Relaxed crystal structures

MnZrCl6 (R-3), relaxed in r2SCAN+U:
{"group": "R-3", "cell": {"a": 6.31, "c": 17.256}, "sites": [["Mn", "3a", 0, 0, 0], ["Zr", "3b", 0, 0, 0.5], ["Cl", "18f", 0.3229, 0.3399, 0.0842]]}

K2MnCl5 (I4mm), relaxed in r2SCAN+U:
{"group": "I4mm", "cell": {"a": 7.154, "c": 9.078}, "sites": [["Mn", "2a", 0, 0, 0], ["K", "4b", 0, 0.5, 0.223], ["Cl", "2a", 0, 0, 0.2571], ["Cl", "8c", 0.2251, 0.2251, -0.0381]]}

MnI2Cl4 (I-4), relaxed in r2SCAN+U:
{"group": "I-4", "cell": {"a": 7.413, "c": 14.59}, "sites": [["Mn", "2a", 0, 0, 0], ["I", "4f", 0, 0.5, -0.0968], ["Cl", "8g", 0.1957, 0.1692, 0.0976]]}

Cu2MnCl4 (I-4), relaxed in r2SCAN+U:
{"group": "I-4", "cell": {"a": 5.8, "c": 10.835}, "sites": [["Mn", "2a", 0, 0, 0], ["Cu", "4f", 0, 0.5, -0.1319], ["Cl", "8g", 0.2324, 0.2509, 0.1236]]}

K2MnCl4 (I-42m), relaxed in r2SCAN+U:
{"group": "I-42m", "cell": {"a": 7.58, "c": 10.023}, "sites": [["Mn", "2a", 0, 0, 0], ["K", "4d", 0, 0.5, 0.25], ["Cl", "8i", 0.1921, 0.1921, 0.1182]]}

MnZrCl6 (R-3), relaxed in r2SCAN+U:
{"group": "R-3", "cell": {"a": 11.407, "c": 6.412}, "sites": [["Mn", "3a", 0, 0, 0], ["Zr", "3b", 0, 0, 0.5], ["Cl", "18f", 0.1719, 0.0026, 0.2597]]}

MnZrCl6 (R3), relaxed in r2SCAN+U:
{"group": "R3", "cell": {"a": 6.453, "c": 18.352}, "sites": [["Mn", "3a", 0, 0, 0], ["Zr", "3a", 0, 0, 0.3332], ["Cl", "9b", 0.3109, 0.3413, 0.0776], ["Cl", "9b", 0.0311, 0.3408, -0.0779]]}

SrMnCl6 (R3), relaxed in r2SCAN+U:
{"group": "R3", "cell": {"a": 6.773, "c": 15.901}, "sites": [["Mn", "3a", 0, 0, 0], ["Sr", "3a", 0, 0, 0.2798], ["Cl", "9b", 0.2339, 0.3071, 0.0822], ["Cl", "9b", -0.0777, 0.2293, -0.0832]]}

CaMnCl6 (R3), relaxed in r2SCAN+U:
{"group": "R3", "cell": {"a": 6.574, "c": 17.29}, "sites": [["Mn", "3a", 0, 0, 0], ["Ca", "3a", 0, 0, 0.3243], ["Cl", "9b", 0.2735, 0.2927, 0.0778], ["Cl", "9b", -0.0189, 0.274, -0.078]]}
